Relaxed structures: Fm-3m RbCl(110) on I-42d CuInS2(110)

3 cells of RbCl(110) on 2 of CuInS2(110), with [1-1-2] along [1-10]; the film is strained by −2.2% and −3.1% in the plane and +2.1% along its normal. The learned potential PET-MAD placed the film on the substrate, for up to three pairs of terminations. DFT then relaxed up to 6 Å on each side of the interface, with the rest of the substrate held and the rest of the film rigid, and the same atoms of each slab alone.

The interface (24 Cl, 24 Cu, 24 In, 24 Rb and 48 S atoms), relaxed in r2SCAN+rVV10:
144
Lattice="4.4591 6.3681 0 -9.0945 6.3681 0 0 0 56" pbc="T T F"
S 1.046 3.769 7.574
S -1.272 10.137 7.574
S -1.075 0.843 7.698
S -3.393 7.211 7.698
In -5.427 5.997 8.306
In 1.35 5.997 8.306
Cu -0.854 2.984 8.374
Cu -3.172 9.352 8.374
Cu -4.719 3.312 9.556
Cu 2.058 3.312 9.556
S -2.435 3.916 9.643
S -4.753 10.284 9.643
In -9.027 6.399 9.723
In -2.251 6.399 9.723
S -6.765 7.344 9.863
S 0.012 7.344 9.863
S -5.639 4.064 11.549
S 1.138 4.064 11.549
In -1.183 3.179 11.658
Cu -5.688 6.367 11.658
Cu 1.089 6.367 11.658
In -3.501 9.547 11.658
S -3.504 7.072 11.783
S 3.273 7.072 11.783
S -6.908 7.072 13.495
S -0.131 7.072 13.495
Cu 0 0 13.607
In -4.547 3.184 13.607
In 2.229 3.184 13.607
Cu -2.318 6.368 13.607
S -2.231 4.072 13.72
S -4.549 10.441 13.72
S -1.072 0.888 15.438
S -3.39 7.256 15.438
Cu -1.159 3.184 15.551
In -5.706 6.368 15.551
In 1.071 6.368 15.551
Cu -3.477 9.552 15.551
S 1.028 3.888 15.664
S -1.29 10.256 15.664
S -2.36 3.888 17.382
S -4.678 10.256 17.382
In 0 0 17.494
Cu -4.547 3.184 17.494
Cu 2.23 3.184 17.494
In -2.318 6.368 17.494
S -6.778 7.256 17.607
S -0.001 7.257 17.607
S -5.619 4.072 19.325
S 1.157 4.073 19.325
In -1.159 3.184 19.438
Cu -5.706 6.368 19.438
Cu 1.071 6.368 19.438
In -3.477 9.552 19.438
S -3.519 7.072 19.551
S 3.257 7.072 19.551
S -6.908 7.072 21.269
S -0.131 7.072 21.269
Cu 0 0 21.381
In -4.547 3.184 21.381
In 2.23 3.184 21.381
Cu -2.318 6.368 21.381
S -2.231 4.072 21.494
S -4.549 10.441 21.494
S -1.072 0.888 23.212
S -3.39 7.256 23.212
Cu -1.159 3.184 23.325
In -5.706 6.368 23.325
In 1.071 6.368 23.325
Cu -3.477 9.552 23.325
S 1.028 3.888 23.438
S -1.29 10.256 23.438
S -2.372 3.883 25.13
S -4.684 10.246 25.163
Cu 2.213 3.197 25.3
In -2.32 6.362 25.252
In 4.45 6.356 25.258
Cu -0.092 9.537 25.271
S -0.006 7.242 25.39
S -6.793 7.26 25.366
S -5.593 4.036 27.131
In -1.173 3.186 27.191
S 1.151 4.063 27.158
Cu -5.757 6.316 27.192
In -3.461 9.588 27.231
Cu 0.924 6.349 27.302
S -3.581 7.099 27.278
S 3.153 7.07 27.281
Cu -8.799 6.192 28.533
Cu -1.947 6.2 28.469
S -6.821 6.979 29.081
In -6.732 9.377 29.06
In -0.033 9.386 29.122
S -2.256 4.083 29.213
S -0.034 6.964 29.272
S -4.528 10.459 29.305
Cl -1.35 9.827 31.282
Rb 2.411 6.67 31.506
Cl 1.911 3.403 31.625
Rb -2.052 6.309 31.854
Rb -6.738 6.41 32.085
Cl -2.156 3.229 32.452
Rb -4.596 9.694 34.161
Rb -4.474 3.296 34.338
Cl -9 6.439 34.273
Cl 0.11 6.494 34.26
Cl -4.414 6.568 34.257
Rb 0.137 3.318 34.367
Cl -2.169 3.32 36.648
Rb -6.716 6.505 36.648
Rb -2.199 6.505 36.648
Rb 2.319 6.505 36.648
Cl -6.746 9.688 36.648
Cl -2.228 9.688 36.648
Rb -4.428 3.32 39.014
Rb 0.09 3.32 39.014
Cl -8.975 6.505 39.014
Cl -4.458 6.505 39.014
Cl 0.06 6.505 39.014
Rb -4.487 9.689 39.014
Cl -2.169 3.32 41.381
Rb -6.716 6.505 41.381
Rb -2.199 6.505 41.381
Rb 2.319 6.505 41.381
Cl -6.746 9.688 41.381
Cl -2.228 9.688 41.381
Rb -4.428 3.32 43.748
Rb 0.09 3.32 43.748
Cl -8.975 6.505 43.748
Cl -4.458 6.505 43.748
Cl 0.06 6.505 43.748
Rb -4.487 9.689 43.748
Rb -6.717 6.513 46.135
Rb -2.199 6.513 46.135
Rb 2.318 6.513 46.135
Cl -2.168 3.33 46.161
Cl -6.744 9.698 46.161
Cl -2.226 9.698 46.161
Rb -4.429 3.321 48.423
Rb 0.089 3.321 48.423
Cl -8.979 6.507 48.426
Cl -4.461 6.507 48.426
Cl 0.057 6.507 48.426
Rb -4.488 9.689 48.423

The strained slab of Fm-3m RbCl(110) alone (24 Cl and 24 Rb atoms), relaxed in r2SCAN+rVV10:
48
Lattice="4.4591 6.3681 0 -9.0945 6.3681 0 0 0 30.24" pbc="T T F"
Cl -2.156 3.316 6.892
Rb -6.715 6.5 6.914
Rb -2.195 6.502 6.916
Rb 2.318 6.5 6.915
Cl -6.734 9.687 6.888
Cl -2.212 9.688 6.884
Rb -4.422 3.318 9.18
Rb 0.104 3.317 9.181
Cl -8.972 6.503 9.178
Cl -4.451 6.504 9.177
Cl 0.062 6.502 9.181
Rb -4.475 9.686 9.169
Cl -2.162 3.319 11.577
Rb -6.709 6.503 11.577
Rb -2.191 6.503 11.577
Rb 2.327 6.503 11.577
Cl -6.738 9.688 11.577
Cl -2.22 9.688 11.577
Rb -4.42 3.319 13.944
Rb 0.097 3.319 13.944
Cl -8.968 6.503 13.944
Cl -4.45 6.503 13.944
Cl 0.068 6.503 13.944
Rb -4.479 9.688 13.944
Cl -2.162 3.319 16.311
Rb -6.709 6.503 16.311
Rb -2.191 6.503 16.311
Rb 2.327 6.503 16.311
Cl -6.738 9.688 16.311
Cl -2.22 9.688 16.311
Rb -4.42 3.319 18.678
Rb 0.097 3.319 18.678
Cl -8.968 6.503 18.678
Cl -4.45 6.503 18.678
Cl 0.068 6.503 18.678
Rb -4.479 9.688 18.678
Cl -2.16 3.329 21.091
Rb -6.71 6.512 21.065
Rb -2.192 6.512 21.065
Rb 2.326 6.512 21.065
Cl -6.737 9.697 21.091
Cl -2.219 9.697 21.091
Rb -4.421 3.32 23.353
Rb 0.097 3.32 23.353
Cl -8.971 6.506 23.356
Cl -4.453 6.506 23.356
Cl 0.065 6.506 23.356
Rb -4.48 9.688 23.353
